Relaxed structures from a DFT study of Al(N(CH3)2) adsorbed on W(110)

They can include metastable forms and reference structures, such as a clean host or a free molecule. Learned potentials proposed many of the starting structures, and made any amorphous part.

A slab (AlC2H6NW64), relaxed in rev-vdW-DF2 with the first 32 atoms held:
74
Lattice="10.9878 0 0 -3.6626 10.3594 0 0 0 25" pbc="T T F"
W 0 0 6
W 2.747 0 6
W 5.494 0 6
W 8.241 0 6
W -0.916 2.59 6
W 1.831 2.59 6
W 4.578 2.59 6
W 7.325 2.59 6
W -1.831 5.18 6
W 0.916 5.18 6
W 3.663 5.18 6
W 6.41 5.18 6
W -2.747 7.769 6
W 0 7.769 6
W 2.747 7.769 6
W 5.494 7.769 6
W 0.916 1.295 8.243
W 3.663 1.295 8.243
W 6.41 1.295 8.243
W 9.156 1.295 8.243
W 0 3.885 8.243
W 2.747 3.885 8.243
W 5.494 3.885 8.243
W 8.241 3.885 8.243
W -0.916 6.475 8.243
W 1.831 6.475 8.243
W 4.578 6.475 8.243
W 7.325 6.475 8.243
W -1.831 9.064 8.243
W 0.916 9.064 8.243
W 3.663 9.064 8.243
W 6.41 9.064 8.243
W 0.006 0 10.489
W 5.493 0.004 10.488
W 8.248 0.01 10.469
W -0.916 2.59 10.489
W 1.834 2.585 10.489
W 4.578 2.59 10.49
W 7.323 2.595 10.489
W 0.908 5.169 10.469
W 3.664 5.175 10.488
W 6.401 5.186 10.496
W 9.151 5.18 10.489
W -2.747 7.769 10.49
W -0.005 7.769 10.488
W 2.747 7.769 10.486
W 5.499 7.77 10.488
W -0.907 10.353 10.496
W 9.154 1.291 12.643
W 0.002 3.889 12.643
W 1.799 6.43 12.648
W 3.695 9.109 12.648
W 0.916 1.295 12.659
W 3.666 1.285 12.662
W 6.397 1.304 12.661
W 2.76 3.876 12.661
W 5.491 3.895 12.662
W 8.24 3.885 12.659
W -0.929 6.484 12.661
W 4.557 6.491 12.712
W 7.314 6.474 12.662
W 0.937 9.048 12.711
W -1.82 9.065 12.662
W 6.423 9.055 12.661
Al 2.748 7.769 14.706
N 2.737 7.771 16.498
H 0.944 8.872 16.629
H 4.528 6.668 16.661
C 3.766 7.137 17.302
C 1.697 8.408 17.284
H 1.179 7.677 17.934
H 2.114 9.198 17.937
H 3.339 6.35 17.953
H 4.275 7.87 17.956

A slab (AlC2H6NW64), relaxed in rev-vdW-DF2 with the first 32 atoms held:
74
Lattice="10.9878 0 0 -3.6626 10.3594 0 0 0 25" pbc="T T F"
W 0 0 6
W 2.747 0 6
W 5.494 0 6
W 8.241 0 6
W -0.916 2.59 6
W 1.831 2.59 6
W 4.578 2.59 6
W 7.325 2.59 6
W -1.831 5.18 6
W 0.916 5.18 6
W 3.663 5.18 6
W 6.41 5.18 6
W -2.747 7.769 6
W 0 7.769 6
W 2.747 7.769 6
W 5.494 7.769 6
W 0.916 1.295 8.243
W 3.663 1.295 8.243
W 6.41 1.295 8.243
W 9.156 1.295 8.243
W 0 3.885 8.243
W 2.747 3.885 8.243
W 5.494 3.885 8.243
W 8.241 3.885 8.243
W -0.916 6.475 8.243
W 1.831 6.475 8.243
W 4.578 6.475 8.243
W 7.325 6.475 8.243
W -1.831 9.064 8.243
W 0.916 9.064 8.243
W 3.663 9.064 8.243
W 6.41 9.064 8.243
W 2.74 0.003 10.49
W 10.98 0.007 10.489
W 1.83 2.589 10.484
W 4.578 2.586 10.491
W 7.328 2.592 10.484
W 10.059 2.6 10.497
W -1.826 5.187 10.483
W 0.922 5.179 10.488
W 3.671 5.175 10.488
W 6.422 5.17 10.497
W -2.75 7.776 10.488
W 0 7.769 10.49
W 2.752 7.764 10.49
W 5.494 7.767 10.483
W 1.822 10.346 10.466
W 4.575 10.356 10.489
W 0.026 3.893 12.644
W -0.898 6.501 12.636
W 7.325 6.505 12.645
W 0.917 9.065 12.645
W 0.899 1.295 12.661
W 3.641 1.297 12.658
W 6.385 1.266 12.678
W 9.139 1.285 12.679
W 2.753 3.883 12.656
W 5.49 3.861 12.676
W 1.84 6.474 12.659
W 4.583 6.458 12.658
W 3.673 9.047 12.655
W -1.834 9.075 12.66
W 6.406 9.071 12.656
W 8.27 3.931 12.76
Al 7.264 2.394 14.749
N 8.261 3.969 15.111
H -0.87 2.961 15.376
H 6.51 5.152 15.388
H -0.786 4.742 15.524
H 8.048 6.062 15.456
C 7.553 5.108 15.732
C 9.588 3.849 15.75
H 9.484 3.77 16.848
H 7.569 5.02 16.834

A slab (AlC2H6NW64), relaxed in rev-vdW-DF2 with the first 32 atoms held:
74
Lattice="10.9878 0 0 -3.6626 10.3594 0 0 0 25" pbc="T T F"
W 0 0 6
W 2.747 0 6
W 5.494 0 6
W 8.241 0 6
W -0.916 2.59 6
W 1.831 2.59 6
W 4.578 2.59 6
W 7.325 2.59 6
W -1.831 5.18 6
W 0.916 5.18 6
W 3.663 5.18 6
W 6.41 5.18 6
W -2.747 7.769 6
W 0 7.769 6
W 2.747 7.769 6
W 5.494 7.769 6
W 0.916 1.295 8.243
W 3.663 1.295 8.243
W 6.41 1.295 8.243
W 9.156 1.295 8.243
W 0 3.885 8.243
W 2.747 3.885 8.243
W 5.494 3.885 8.243
W 8.241 3.885 8.243
W -0.916 6.475 8.243
W 1.831 6.475 8.243
W 4.578 6.475 8.243
W 7.325 6.475 8.243
W -1.831 9.064 8.243
W 0.916 9.064 8.243
W 3.663 9.064 8.243
W 6.41 9.064 8.243
W 0 0 10.49
W 2.745 0.005 10.489
W 5.494 0 10.489
W -0.914 2.586 10.488
W 1.823 2.596 10.496
W 4.572 2.59 10.489
W 7.318 2.579 10.469
W -1.831 5.18 10.486
W 0.92 5.18 10.488
W 3.663 5.18 10.49
W 6.405 5.179 10.488
W -2.748 7.774 10.488
W 0.007 7.78 10.469
W 2.753 7.769 10.489
W 5.503 7.763 10.496
W 4.58 10.354 10.489
W 6.412 1.299 12.643
W 8.209 3.84 12.648
W -0.884 6.52 12.649
W 0.913 9.06 12.643
W 0.912 1.305 12.662
W 3.662 1.295 12.659
W 9.169 1.286 12.661
W -0.022 3.9 12.712
W 2.736 3.884 12.662
W 5.481 3.894 12.661
W 1.844 6.465 12.661
W 4.589 6.475 12.662
W 7.347 6.46 12.711
W -1.844 9.074 12.661
W 3.663 9.064 12.659
W 6.413 9.054 12.662
Al -1.833 5.181 14.707
N 9.142 5.172 16.498
H 7.468 6.448 16.638
H -0.177 3.892 16.652
C -0.889 4.429 17.297
C 8.169 5.903 17.288
H 9.592 3.684 17.94
H 7.578 5.221 17.93
H -0.309 5.102 17.958
H -2.326 6.64 17.951

A slab (AlC2H6NW64), relaxed in rev-vdW-DF2 with the first 32 atoms held:
74
Lattice="10.9878 0 0 -3.6626 10.3594 0 0 0 25" pbc="T T F"
W 0 0 6
W 2.747 0 6
W 5.494 0 6
W 8.241 0 6
W -0.916 2.59 6
W 1.831 2.59 6
W 4.578 2.59 6
W 7.325 2.59 6
W -1.831 5.18 6
W 0.916 5.18 6
W 3.663 5.18 6
W 6.41 5.18 6
W -2.747 7.769 6
W 0 7.769 6
W 2.747 7.769 6
W 5.494 7.769 6
W 0.916 1.295 8.243
W 3.663 1.295 8.243
W 6.41 1.295 8.243
W 9.156 1.295 8.243
W 0 3.885 8.243
W 2.747 3.885 8.243
W 5.494 3.885 8.243
W 8.241 3.885 8.243
W -0.916 6.475 8.243
W 1.831 6.475 8.243
W 4.578 6.475 8.243
W 7.325 6.475 8.243
W -1.831 9.064 8.243
W 0.916 9.064 8.243
W 3.663 9.064 8.243
W 6.41 9.064 8.243
W 5.492 0.002 10.487
W 8.237 0.006 10.49
W 1.822 2.571 10.457
W 4.581 2.589 10.491
W 7.311 2.599 10.5
W 10.065 2.592 10.49
W 0.914 5.178 10.494
W 3.65 5.189 10.491
W 6.411 5.178 10.491
W 9.154 5.18 10.487
W -2.739 7.769 10.486
W 0.019 7.756 10.504
W 2.748 7.771 10.494
W 5.508 7.785 10.457
W -3.661 10.358 10.49
W -0.912 10.352 10.486
W 0.915 1.292 12.645
W 2.699 3.807 12.614
W 4.635 6.546 12.614
W 6.412 9.066 12.645
W 3.671 1.268 12.658
W 6.401 1.31 12.665
W 9.156 1.296 12.663
W -0.019 3.879 12.654
W 5.473 3.9 12.73
W 8.224 3.888 12.665
W -0.919 6.471 12.659
W 7.353 6.476 12.658
W -1.831 9.065 12.662
W 0.918 9.069 12.659
W 3.662 9.085 12.654
W 1.819 6.483 12.824
Al 3.542 5.265 14.618
N 2.012 6.348 15.124
H 0.733 4.669 15.406
H 3.17 8.113 15.405
H -0.038 6.255 15.71
H 1.419 8.313 15.709
C 0.896 5.674 15.824
C 2.277 7.625 15.823
H 1.12 5.582 16.903
H 2.439 7.445 16.902

A slab (AlC2H6NW64), relaxed in rev-vdW-DF2 with the first 32 atoms held:
74
Lattice="10.9878 0 0 -3.6626 10.3594 0 0 0 25" pbc="T T F"
W 0 0 6
W 2.747 0 6
W 5.494 0 6
W 8.241 0 6
W -0.916 2.59 6
W 1.831 2.59 6
W 4.578 2.59 6
W 7.325 2.59 6
W -1.831 5.18 6
W 0.916 5.18 6
W 3.663 5.18 6
W 6.41 5.18 6
W -2.747 7.769 6
W 0 7.769 6
W 2.747 7.769 6
W 5.494 7.769 6
W 0.916 1.295 8.243
W 3.663 1.295 8.243
W 6.41 1.295 8.243
W 9.156 1.295 8.243
W 0 3.885 8.243
W 2.747 3.885 8.243
W 5.494 3.885 8.243
W 8.241 3.885 8.243
W -0.916 6.475 8.243
W 1.831 6.475 8.243
W 4.578 6.475 8.243
W 7.325 6.475 8.243
W -1.831 9.064 8.243
W 0.916 9.064 8.243
W 3.663 9.064 8.243
W 6.41 9.064 8.243
W 0.01 0.014 10.466
W 8.244 0.002 10.49
W 1.832 2.59 10.49
W 4.581 2.584 10.488
W 7.325 2.592 10.484
W 10.067 2.596 10.49
W 0.909 5.18 10.488
W 3.657 5.172 10.483
W 6.396 5.189 10.497
W 9.148 5.185 10.489
W -2.746 7.774 10.489
W 0.002 7.77 10.484
W 2.76 7.76 10.497
W 5.492 7.766 10.484
W -0.909 10.357 10.49
W 1.839 10.353 10.489
W 0.915 1.294 12.645
W 2.728 3.859 12.636
W 5.494 3.856 12.644
W 1.803 6.465 12.644
W 3.665 1.286 12.659
W 6.413 1.289 12.656
W 9.147 1.313 12.656
W -0.01 3.884 12.659
W 8.235 3.901 12.659
W -0.923 6.476 12.656
W 7.329 6.496 12.678
W -1.811 9.061 12.656
W 0.932 9.064 12.659
W 3.682 9.075 12.677
W 6.431 9.096 12.678
W 4.546 6.43 12.76
Al 5.616 7.922 14.749
N 4.529 6.409 15.112
H 6.181 5.091 15.383
H 2.756 7.561 15.382
H 4.574 4.314 15.493
H 2.525 5.79 15.486
C 5.151 5.226 15.742
C 3.209 6.625 15.739
H 5.163 5.335 16.842
H 3.305 6.667 16.84
